Relaxed structures from a DFT study of a vacancy of Si next to a vacancy of Si in Si (Fd-3m)

They can include metastable forms and reference structures, such as a clean host or a free molecule. Learned potentials proposed many of the starting structures, and made any amorphous part.

A periodic cell (Si254), relaxed in HSE06:
254
Lattice="-10.8781 10.8781 10.8781 10.8781 -10.8781 10.8781 10.8781 10.8781 -10.8781" pbc="T T T"
Si 9.522 9.515 -9.515
Si 10.876 8.148 -8.148
Si 6.803 9.51 -6.802
Si 12.24 9.511 -6.778
Si 9.514 12.237 -6.803
Si 10.887 5.448 -5.419
Si 8.161 8.141 -5.441
Si 10.867 10.874 -5.436
Si 8.153 13.6 -5.447
Si 6.79 6.741 -4.132
Si 9.518 9.512 -4.066
Si 6.784 12.239 -4.095
Si 4.083 14.96 -4.082
Si 14.951 4.173 -3.991
Si 12.244 6.821 -4.041
Si 5.438 8.121 -2.757
Si 10.886 2.746 -2.717
Si 16.315 2.75 -2.701
Si 8.157 5.429 -2.733
Si 10.889 8.174 -2.68
Si 2.734 10.872 -2.728
Si 8.13 10.873 -2.736
Si 5.438 13.6 -2.721
Si 2.732 16.333 -2.725
Si 13.626 5.588 -2.583
Si 9.52 1.371 -1.37
Si 14.953 1.374 -1.356
Si 6.794 4.067 -1.379
Si 4.079 6.762 -1.397
Si 9.508 6.802 -1.361
Si 1.38 9.513 -1.364
Si 6.78 9.502 -1.378
Si 4.083 12.239 -1.36
Si 9.459 12.257 -1.378
Si 1.387 14.974 -1.36
Si 12.248 4.125 -1.343
Si 5.437 0.003 -0.003
Si 10.873 0.004 -0.003
Si 16.315 0.004 -0.002
Si 2.714 2.716 -0.008
Si 8.162 2.726 -0.004
Si 13.597 2.739 0.005
Si 5.435 5.423 -0.014
Si 10.887 5.478 0.012
Si 2.737 8.141 -0.017
Si 8.137 8.154 -0.005
Si 0.032 10.878 0
Si 5.437 10.878 0
Si 10.799 10.904 -0.025
Si 2.734 13.606 0.006
Si 8.13 13.614 0.005
Si 2.712 19.04 0
Si 4.08 -1.362 1.364
Si 9.522 -1.363 1.363
Si 14.958 -1.363 1.363
Si 1.362 1.353 1.36
Si 6.805 1.357 1.36
Si 12.235 1.367 1.355
Si 17.679 1.368 1.35
Si -1.349 4.082 1.356
Si 4.084 4.063 1.356
Si 9.523 4.096 1.362
Si 14.953 4.105 1.366
Si 1.387 6.782 1.355
Si 6.783 6.79 1.354
Si 12.222 6.859 1.409
Si -1.282 9.493 1.385
Si 4.08 9.518 1.36
Si 9.485 9.519 1.36
Si 1.38 12.243 1.365
Si 6.78 12.256 1.377
Si 4.083 14.974 1.374
Si 1.355 17.671 1.364
Si 5.442 -2.716 2.734
Si 10.876 -2.73 2.731
Si 2.716 -0.01 2.728
Si 8.16 -0.005 2.726
Si 13.59 0 2.717
Si 19.033 0 2.713
Si 0.003 2.716 2.719
Si 5.434 2.702 2.724
Si 10.875 2.722 2.719
Si 16.32 2.732 2.708
Si -2.698 5.447 2.723
Si 2.733 5.423 2.721
Si 8.13 5.423 2.72
Si 13.581 5.452 2.726
Si 0.059 8.14 2.739
Si 5.434 8.158 2.721
Si 2.737 10.895 2.738
Si 8.137 10.884 2.724
Si 0.009 13.595 2.721
Si 2.723 16.33 2.739
Si 10.789 8.127 2.751
Si 5.438 13.635 2.757
Si 12.222 9.469 4.019
Si -1.372 12.223 4.04
Si 4.081 -4.06 4.11
Si 9.509 -4.077 4.106
Si 6.798 -1.355 4.099
Si 12.233 -1.364 4.086
Si 4.076 1.348 4.091
Si 9.521 1.359 4.081
Si 14.961 1.364 4.061
Si 1.364 4.071 4.082
Si 6.785 4.064 4.085
Si 12.231 4.082 4.079
Si -1.333 6.797 4.082
Si 4.079 6.797 4.082
Si 9.459 6.774 4.104
Si 14.95 6.795 4.084
Si 1.387 9.524 4.096
Si 6.783 9.524 4.088
Si 9.508 12.239 4.077
Si 4.079 12.276 4.117
Si 1.361 14.967 4.093
Si -1.369 17.65 4.078
Si 13.601 -2.738 5.427
Si 16.312 -0.004 5.423
Si 2.715 2.71 5.449
Si 8.164 2.719 5.442
Si 13.61 2.725 5.424
Si -5.433 5.44 5.439
Si 0.01 5.433 5.445
Si 5.435 5.437 5.442
Si 10.869 5.44 5.438
Si -2.698 8.155 5.431
Si 13.581 8.152 5.426
Si -0.001 10.884 5.426
Si 10.887 10.866 5.4
Si -2.727 13.576 5.401
Si 5.444 -5.351 5.533
Si 2.736 -2.702 5.485
Si 8.147 -2.703 5.484
Si 5.443 0.006 5.465
Si 10.873 0.003 5.456
Si 2.733 8.158 5.455
Si 8.13 8.159 5.456
Si 5.435 10.892 5.455
Si 2.727 13.656 5.492
Si 9.508 -6.779 6.808
Si 12.239 -4.093 6.789
Si 14.961 -1.373 6.783
Si 9.508 -1.347 6.838
Si 1.337 1.363 6.807
Si 6.814 1.367 6.812
Si 12.265 1.36 6.783
Si -1.371 4.085 6.793
Si 4.072 4.079 6.8
Si 9.527 4.079 6.8
Si -4.076 6.809 6.789
Si 1.364 6.797 6.807
Si 6.785 6.794 6.814
Si 12.231 6.8 6.796
Si -1.349 9.523 6.797
Si 4.084 9.523 6.816
Si 9.523 9.516 6.783
Si -4.097 12.221 6.754
Si 1.356 12.256 6.801
Si 6.794 12.257 6.811
Si -1.37 14.949 6.779
Si 6.769 -3.943 6.948
Si 4.088 -1.325 6.862
Si 13.605 -5.492 8.101
Si 10.936 2.745 8.134
Si -5.437 8.171 8.147
Si -2.723 10.886 8.138
Si -5.442 13.579 8.128
Si 8.151 -5.4 8.18
Si 10.887 -2.72 8.162
Si 2.697 0.019 8.186
Si 8.174 0.05 8.219
Si -0.028 2.722 8.157
Si 5.446 2.724 8.155
Si -2.725 5.447 8.156
Si 2.715 5.43 8.169
Si 8.164 5.437 8.159
Si 0.003 8.16 8.163
Si 5.434 8.155 8.177
Si 10.875 8.16 8.157
Si 2.714 10.887 8.163
Si 8.162 10.883 8.152
Si 5.454 -2.477 8.408
Si 9.519 -9.508 9.507
Si 6.781 -6.753 9.536
Si 12.234 -6.8 9.501
Si 9.506 -4.04 9.534
Si 4.068 1.39 9.489
Si 9.606 1.391 9.487
Si -4.094 4.096 9.517
Si 1.337 4.071 9.515
Si 6.814 4.067 9.512
Si -6.795 6.817 9.515
Si -1.364 6.803 9.52
Si 4.076 6.787 9.531
Si 9.521 6.797 9.52
Si -4.077 9.528 9.511
Si 1.362 9.519 9.525
Si 6.805 9.518 9.521
Si -6.803 12.234 9.504
Si 1.352 -1.32 9.586
Si 4.063 -3.83 9.761
Si 6.822 -1.003 9.851
Si 8.174 2.659 10.829
Si 10.873 -10.874 10.875
Si 8.155 -8.138 10.871
Si 5.43 -5.376 10.913
Si 10.877 -5.426 10.872
Si 8.165 -2.652 10.918
Si 2.697 2.692 10.86
Si -0.012 5.437 10.882
Si 5.443 5.414 10.873
Si 10.873 5.423 10.876
Si -5.445 5.456 10.883
Si -2.723 8.165 10.879
Si 2.716 8.151 10.888
Si 8.16 8.152 10.884
Si 2.696 -2.387 11.235
Si 6.821 1.027 11.881
Si 1.352 1.293 12.199
Si 4.088 4.017 12.203
Si 9.508 4.041 12.226
Si -1.36 4.066 12.244
Si -4.075 6.803 12.247
Si 1.362 6.778 12.246
Si 6.798 6.78 12.234
Si 6.82 -4.051 12.257
Si 2.696 -0.357 13.265
Si 5.454 2.47 13.356
Si 8.165 -0.039 13.531
Si 5.449 -2.749 13.628
Si 0.011 2.681 13.583
Si -2.717 5.441 13.615
Si 2.736 5.394 13.581
Si 8.147 5.394 13.582
Si 5.442 8.145 13.594
Si 4.063 1.118 14.708
Si 6.769 3.931 14.821
Si 6.803 -6.789 14.948
Si 6.82 -1.378 14.93
Si 1.366 4.041 14.936
Si 4.081 6.769 14.939
Si -4.088 4.132 15.016
Si 2.748 2.583 16.168
Si 5.444 5.345 16.229
Si 5.429 -0.035 16.255
Si -2.721 2.734 16.327
Si 0.009 5.42 16.309
Si 1.37 1.344 17.632
Si 4.073 3.991 17.583
Si 4.075 -1.365 17.652
Si 2.719 -0.004 19.018
Si 0.008 2.718 19.01
Si 1.357 -1.354 20.39

A periodic cell (Si254, charge -1, net moment 1 μB), relaxed in r2SCAN:
254
Lattice="-10.8885 10.8885 10.8885 10.8885 -10.8885 10.8885 10.8885 10.8885 -10.8885" pbc="T T T"
Si 9.533 9.53 -9.52
Si 10.892 8.167 -8.156
Si 8.186 10.891 -8.145
Si 9.527 6.801 -6.802
Si 14.967 6.808 -6.792
Si 6.82 9.529 -6.79
Si 10.892 5.449 -5.434
Si 16.331 5.442 -5.438
Si 8.189 8.169 -5.424
Si 5.449 10.889 -5.438
Si 14.965 4.091 -4.072
Si 6.811 6.799 -4.087
Si 12.26 6.811 -4.063
Si 4.083 9.531 -4.076
Si 6.814 12.25 -4.078
Si 9.567 9.524 -4.047
Si 10.884 2.727 -2.728
Si 8.18 5.45 -2.722
Si 13.626 5.469 -2.692
Si 5.447 8.162 -2.723
Si 10.958 8.191 -2.665
Si 2.717 10.887 -2.714
Si 8.18 10.889 -2.715
Si 5.444 13.615 -2.725
Si 6.81 4.086 -1.366
Si 12.252 4.089 -1.362
Si 17.691 4.073 -1.359
Si 4.081 6.803 -1.362
Si 9.553 6.814 -1.356
Si 6.812 9.524 -1.361
Si 4.082 12.253 -1.359
Si 0.006 0 0.002
Si 16.333 0.002 -0.001
Si 2.723 2.721 0
Si 8.169 2.727 -0.001
Si 13.61 2.721 -0.001
Si 5.445 5.443 -0.001
Si 16.336 5.439 -0.003
Si 10.913 5.461 0.01
Si 2.716 8.163 0.002
Si 8.178 8.168 0.002
Si 5.445 10.886 -0.001
Si 2.716 13.611 0.004
Si 2.719 19.05 0
Si 4.081 -1.363 1.364
Si 9.519 -1.358 1.36
Si 14.971 -1.359 1.361
Si 1.362 1.364 1.367
Si 6.803 1.365 1.362
Si 12.246 1.359 1.358
Si 17.703 1.358 1.371
Si 4.08 4.086 1.364
Si 9.537 4.091 1.36
Si 14.97 4.083 1.362
Si 1.347 6.808 1.365
Si 6.809 6.806 1.359
Si 12.294 6.828 1.367
Si 4.08 9.525 1.363
Si 9.546 9.526 1.363
Si 1.347 12.247 1.358
Si 6.81 12.251 1.357
Si 4.08 14.974 1.364
Si 1.352 17.687 1.363
Si 5.442 -2.725 2.728
Si 10.879 -2.716 2.725
Si 16.338 -2.715 2.73
Si 2.723 0.001 2.731
Si 8.158 -0.001 2.726
Si 13.61 0.001 2.723
Si -0.001 2.727 2.732
Si 5.44 2.723 2.728
Si 10.883 2.716 2.723
Si 16.334 2.721 2.723
Si 2.715 5.444 2.729
Si 8.167 5.443 2.723
Si 13.599 5.427 2.734
Si -0.029 8.179 2.71
Si 5.444 8.162 2.725
Si 10.9 8.157 2.726
Si 2.713 10.889 2.721
Si 8.175 10.889 2.715
Si -0.031 13.601 2.713
Si 5.444 13.61 2.72
Si 2.714 16.332 2.729
Si -1.458 12.226 3.997
Si 9.522 -4.083 4.088
Si 14.971 -4.072 4.091
Si 1.369 -1.362 4.101
Si 6.799 -1.362 4.093
Si 12.247 -1.359 4.085
Si -1.33 1.359 4.118
Si 4.086 1.359 4.097
Si 9.522 1.359 4.086
Si 14.974 1.359 4.086
Si 1.364 4.077 4.101
Si 6.805 4.084 4.085
Si 12.244 4.069 4.088
Si -1.382 6.811 4.072
Si 4.081 6.799 4.092
Si 9.529 6.805 4.081
Si 1.342 9.527 4.074
Si 6.808 9.532 4.075
Si 4.077 12.253 4.082
Si 1.343 14.965 4.08
Si 10.888 -5.446 5.444
Si 10.884 -0.002 5.448
Si -2.716 2.726 5.448
Si 8.165 2.724 5.448
Si 13.609 2.716 5.45
Si -0.01 5.45 5.44
Si 10.889 5.442 5.444
Si -2.78 8.191 5.374
Si 2.711 8.167 5.44
Si 8.169 8.173 5.437
Si 13.606 8.156 5.433
Si -0.057 10.892 5.393
Si 5.442 10.889 5.438
Si -2.738 13.603 5.421
Si 2.712 13.616 5.445
Si 2.733 -2.71 5.472
Si 8.158 -2.726 5.456
Si 13.608 -2.716 5.453
Si 0.051 0.004 5.5
Si 5.447 0.001 5.464
Si 2.731 2.712 5.475
Si 5.444 5.434 5.461
Si 6.798 -4.085 6.824
Si 12.244 -4.083 6.81
Si 4.1 -1.354 6.848
Si 9.521 -1.362 6.811
Si 6.811 1.369 6.818
Si 12.246 1.359 6.81
Si -1.348 4.077 6.812
Si 4.094 4.063 6.84
Si 9.528 4.089 6.805
Si 14.972 4.091 6.795
Si -4.088 6.814 6.779
Si 1.357 6.801 6.805
Si 6.805 6.819 6.798
Si 12.251 6.805 6.803
Si -1.397 9.524 6.766
Si 4.075 9.53 6.799
Si 9.535 9.531 6.797
Si -4.095 12.239 6.783
Si 1.326 12.248 6.774
Si 6.806 12.248 6.8
Si -1.368 14.966 6.792
Si 1.447 1.338 6.901
Si -0.02 8.169 8.143
Si 2.701 10.891 8.147
Si 8.163 -5.453 8.169
Si 13.611 -5.45 8.161
Si 5.451 -2.716 8.205
Si 10.877 -2.726 8.174
Si 8.154 -0.005 8.178
Si 0.024 2.714 8.181
Si 5.466 2.703 8.224
Si 10.883 2.724 8.168
Si -2.722 5.45 8.152
Si 2.723 5.439 8.174
Si 13.609 5.443 8.166
Si 8.177 5.473 8.155
Si -5.447 8.168 8.154
Si 5.439 8.173 8.164
Si 10.895 8.173 8.164
Si -2.73 10.889 8.152
Si 8.171 10.888 8.162
Si -5.44 13.61 8.156
Si 5.442 13.606 8.162
Si 2.872 0.013 8.332
Si 12.248 -6.806 9.526
Si 9.507 -4.083 9.535
Si 12.239 -1.362 9.533
Si 6.781 -1.323 9.546
Si -1.339 1.351 9.539
Si 9.513 1.369 9.522
Si -4.078 4.086 9.522
Si 1.394 4.057 9.546
Si 6.823 4.123 9.51
Si 12.247 4.084 9.527
Si -6.803 6.806 9.523
Si -1.357 6.798 9.521
Si 4.081 6.812 9.528
Si 9.534 6.819 9.527
Si -9.52 9.532 9.524
Si -4.084 9.524 9.52
Si 1.345 9.529 9.513
Si 6.806 9.531 9.526
Si 4.073 12.247 9.518
Si -6.802 12.251 9.522
Si -1.367 12.25 9.519
Si 4.078 -4.042 9.59
Si 1.479 -1.375 9.638
Si 4.345 1.312 9.773
Si 8.171 -8.171 10.89
Si 10.881 -5.446 10.889
Si 8.123 -2.713 10.88
Si 0.035 -0.003 10.901
Si 10.868 0.001 10.885
Si -2.712 2.722 10.884
Si 2.78 2.69 10.911
Si 8.109 2.704 10.868
Si -5.444 5.443 10.887
Si 0.014 5.434 10.887
Si 10.871 5.434 10.888
Si 5.442 5.451 10.89
Si -2.721 8.162 10.885
Si 2.714 8.174 10.883
Si 8.168 8.173 10.893
Si -5.444 10.886 10.887
Si -0.007 10.889 10.884
Si 2.887 -2.64 11.093
Si 6.558 1.316 11.991
Si 9.483 -1.353 12.232
Si 9.493 4.063 12.238
Si 1.352 6.816 12.25
Si 9.516 -6.798 12.256
Si 6.742 -4.042 12.254
Si 1.419 1.322 12.268
Si -1.347 4.075 12.251
Si 4.068 4.112 12.265
Si -4.082 6.803 12.251
Si 6.804 6.812 12.251
Si 5.239 -2.641 13.446
Si 2.799 -0.12 13.533
Si 8 0.014 13.46
Si 8.136 -5.42 13.595
Si 0.03 2.706 13.6
Si 5.423 2.693 13.555
Si -2.717 5.439 13.61
Si 8.158 5.439 13.609
Si 2.713 5.468 13.619
Si 4.077 -4.061 14.927
Si 1.387 -1.36 14.945
Si 6.695 -1.375 14.853
Si 4.065 1.322 14.913
Si 6.787 4.059 14.94
Si 6.806 -6.799 14.969
Si -1.347 1.36 14.963
Si -4.083 4.081 14.973
Si 1.364 4.084 14.969
Si 5.434 -5.428 16.308
Si 0.016 -0.007 16.316
Si 5.432 -0.004 16.297
Si -2.716 2.717 16.326
Si 2.732 2.706 16.302
Si 5.445 5.434 16.319
Si 4.081 -1.363 17.675
Si 1.369 1.359 17.679
Si -1.361 4.08 17.693
Si 4.082 4.074 17.68
Si 2.729 0 19.045
Si 0.006 2.717 19.048
Si -1.356 1.359 20.414

A periodic cell (Si254, charge -1, net moment 3 μB), relaxed in r2SCAN:
254
Lattice="-10.8885 10.8885 10.8885 10.8885 -10.8885 10.8885 10.8885 10.8885 -10.8885" pbc="T T T"
Si 8.168 10.892 -8.162
Si 6.804 9.526 -6.806
Si 12.241 9.528 -6.816
Si 13.602 8.158 -5.468
Si 5.443 5.441 -5.439
Si 10.887 5.443 -5.445
Si 8.168 8.167 -5.443
Si 5.445 10.89 -5.444
Si 9.528 4.084 -4.08
Si 14.971 4.091 -4.081
Si 6.805 6.806 -4.08
Si 12.25 6.806 -4.087
Si 9.535 9.527 -4.081
Si 6.81 12.255 -4.087
Si 5.441 2.726 -2.718
Si 10.894 2.727 -2.718
Si 16.337 2.732 -2.722
Si 8.171 5.45 -2.718
Si 13.618 5.463 -2.715
Si 5.444 8.17 -2.72
Si 10.908 8.173 -2.715
Si 8.176 10.893 -2.722
Si 5.444 13.613 -2.727
Si 2.721 16.326 -2.715
Si 4.073 1.37 -1.358
Si 9.532 1.361 -1.36
Si 14.977 1.366 -1.362
Si 6.805 4.088 -1.36
Si 12.256 4.094 -1.361
Si 4.077 6.805 -1.366
Si 9.538 6.812 -1.361
Si 6.81 9.533 -1.362
Si 4.082 12.247 -1.365
Si 1.358 14.966 -1.358
Si 5.444 0 -0.002
Si 16.334 0.001 0.003
Si 21.769 0.005 -0.001
Si 2.701 2.742 -0.003
Si 8.168 2.724 -0.001
Si 13.618 2.731 -0.001
Si 5.442 5.45 -0.001
Si 10.899 5.455 0.005
Si 2.712 8.166 -0.002
Si 8.175 8.174 -0.001
Si 5.445 10.89 0.003
Si 2.718 13.602 0.001
Si -0.001 16.332 0.002
Si 5.449 16.325 -0.001
Si 1.345 1.376 1.36
Si 6.806 1.362 1.358
Si 12.257 1.363 1.356
Si 17.694 1.369 1.364
Si 4.075 4.09 1.358
Si 9.532 4.088 1.357
Si 14.97 4.102 1.362
Si 1.343 6.813 1.362
Si 6.808 6.813 1.356
Si 12.265 6.821 1.364
Si 4.08 9.524 1.361
Si 9.546 9.526 1.362
Si 1.352 12.243 1.361
Si 6.813 12.25 1.364
Si 4.084 14.964 1.358
Si 1.361 17.694 1.36
Si 2.714 0.006 2.715
Si 8.169 -0.004 2.715
Si 13.608 0 2.726
Si -0.022 2.747 2.718
Si 5.44 2.725 2.715
Si 10.896 2.724 2.715
Si 16.33 2.734 2.72
Si 2.711 5.448 2.721
Si 8.169 5.451 2.715
Si 13.608 5.456 2.733
Si -0.028 8.177 2.71
Si 5.444 8.164 2.726
Si 10.9 8.164 2.733
Si 2.716 10.884 2.724
Si 8.178 10.886 2.72
Si -0.01 13.603 2.724
Si 5.448 13.612 2.727
Si 2.72 16.324 2.716
Si -0.009 19.053 2.716
Si 9.528 -4.088 4.087
Si 6.805 -1.363 4.076
Si 12.242 -1.363 4.089
Si -1.357 1.368 4.089
Si 4.081 1.361 4.076
Si 9.535 1.361 4.069
Si 14.974 1.365 4.082
Si 1.356 4.084 4.087
Si 6.805 4.091 4.069
Si 12.251 4.086 4.083
Si -1.383 6.815 4.076
Si 4.081 6.798 4.089
Si 9.53 6.807 4.083
Si 1.347 9.523 4.081
Si 6.809 9.53 4.082
Si -1.374 12.244 4.088
Si 4.082 12.248 4.083
Si -4.089 14.959 4.088
Si 1.356 14.967 4.081
Si -1.366 17.689 4.081
Si 4.084 17.686 4.072
Si 8.159 -2.721 5.448
Si 13.603 -2.729 5.445
Si 5.443 -0.001 5.435
Si -2.723 2.737 5.438
Si 2.723 2.715 5.448
Si 8.177 2.733 5.415
Si 13.609 2.723 5.445
Si -0.011 5.448 5.438
Si 10.889 5.444 5.446
Si -2.755 8.181 5.419
Si 2.715 8.158 5.445
Si 8.167 8.165 5.445
Si -0.004 10.887 5.449
Si 5.446 10.889 5.445
Si 2.722 13.612 5.446
Si 5.447 -5.43 5.454
Si 0.014 0.002 5.454
Si 10.873 0 5.453
Si 5.444 5.429 5.453
Si 13.597 8.153 5.466
Si -5.44 10.893 5.455
Si -2.724 13.609 5.453
Si 9.52 -6.792 6.811
Si 12.231 -4.081 6.811
Si 6.788 -4.05 6.83
Si 4.069 -1.376 6.775
Si 9.495 -1.35 6.823
Si 14.969 -1.364 6.803
Si 1.394 1.344 6.83
Si 6.823 1.379 6.765
Si 12.247 1.361 6.804
Si -1.348 4.076 6.811
Si 4.094 4.051 6.823
Si 9.527 4.083 6.799
Si 14.972 4.092 6.798
Si -4.083 6.808 6.8
Si 1.363 6.786 6.811
Si 6.805 6.803 6.804
Si 12.243 6.799 6.822
Si -6.807 9.526 6.808
Si -1.374 9.52 6.796
Si 4.08 9.524 6.803
Si 9.537 9.528 6.798
Si -4.084 12.249 6.817
Si 1.362 12.25 6.808
Si 6.811 12.255 6.802
Si 10.884 -8.16 8.162
Si 8.152 -5.42 8.174
Si 13.6 -5.446 8.161
Si 5.425 -2.662 8.195
Si 10.857 -2.714 8.176
Si 2.782 -0.019 8.195
Si 8.11 0.018 8.18
Si 13.605 -0.004 8.166
Si 0.024 2.707 8.174
Si 5.462 2.666 8.18
Si 10.884 2.72 8.164
Si -2.716 5.44 8.162
Si 2.73 5.413 8.176
Si 8.164 5.44 8.164
Si -5.443 8.165 8.168
Si -0.002 8.155 8.161
Si 5.44 8.16 8.166
Si 10.882 8.165 8.173
Si -8.168 10.89 8.168
Si -2.718 10.886 8.171
Si 2.725 10.888 8.168
Si 8.169 10.889 8.162
Si 9.521 -9.519 9.527
Si 6.793 -6.782 9.538
Si 12.214 -6.775 9.53
Si 4.067 -4.04 9.548
Si 1.404 -1.377 9.549
Si 12.235 -1.359 9.529
Si -1.338 1.349 9.538
Si 9.515 1.363 9.517
Si -4.074 4.077 9.527
Si 6.807 4.071 9.517
Si -6.803 6.802 9.53
Si -1.331 6.77 9.53
Si 4.085 6.791 9.529
Si 9.522 6.802 9.53
Si -9.531 9.53 9.53
Si -4.075 9.517 9.53
Si 1.361 9.521 9.523
Si 6.803 9.526 9.524
Si 9.43 -3.997 9.553
Si 6.562 -1.101 9.571
Si 4.343 1.118 9.571
Si 1.447 3.986 9.553
Si 8.158 -8.151 10.887
Si 5.431 -5.407 10.893
Si 10.831 -5.393 10.885
Si 7.998 -2.571 10.874
Si 0.038 -0.013 10.893
Si 10.868 0.002 10.887
Si 2.873 2.554 10.874
Si -2.707 2.714 10.887
Si 8.162 2.718 10.886
Si 0.051 5.387 10.885
Si 5.446 5.424 10.887
Si -2.703 8.145 10.886
Si -8.166 8.166 10.887
Si 2.722 8.157 10.886
Si 8.157 8.162 10.889
Si 0.006 10.886 10.888
Si 2.76 -2.684 10.96
Si 9.484 -1.346 12.241
Si 6.818 1.373 12.245
Si 4.099 4.04 12.241
Si 9.525 4.08 12.25
Si -4.068 6.789 12.248
Si 6.798 6.796 12.25
Si -6.805 9.528 12.247
Si -1.355 9.52 12.247
Si 4.08 9.524 12.25
Si 9.519 9.528 12.246
Si 9.487 -6.762 12.253
Si 6.682 -3.951 12.266
Si 1.493 1.238 12.267
Si -1.318 4.043 12.253
Si 1.369 6.787 12.25
Si 5.216 -2.536 13.535
Si 2.908 -0.228 13.535
Si 8.101 -5.369 13.584
Si 8.136 0.005 13.614
Si 0.076 2.657 13.584
Si 5.449 2.692 13.614
Si -2.697 5.422 13.606
Si 2.733 5.416 13.598
Si 8.159 5.434 13.613
Si -5.438 8.158 13.603
Si 0.004 8.156 13.61
Si 5.44 8.16 13.612
Si 6.737 -1.366 14.933
Si 4.078 1.293 14.933
Si 6.799 -6.778 14.962
Si 4.076 -4.036 14.954
Si 1.408 -1.368 14.954
Si -1.333 1.355 14.962
Si -4.076 4.088 14.978
Si 1.371 4.061 14.965
Si 4.078 6.792 14.969
Si 5.433 -5.42 16.318
Si 0.024 -0.011 16.318
Si -2.707 2.722 16.326
Si 2.736 2.69 16.307
Si 0.004 5.433 16.327
Si 1.363 1.361 17.689
Si 4.075 4.07 17.685
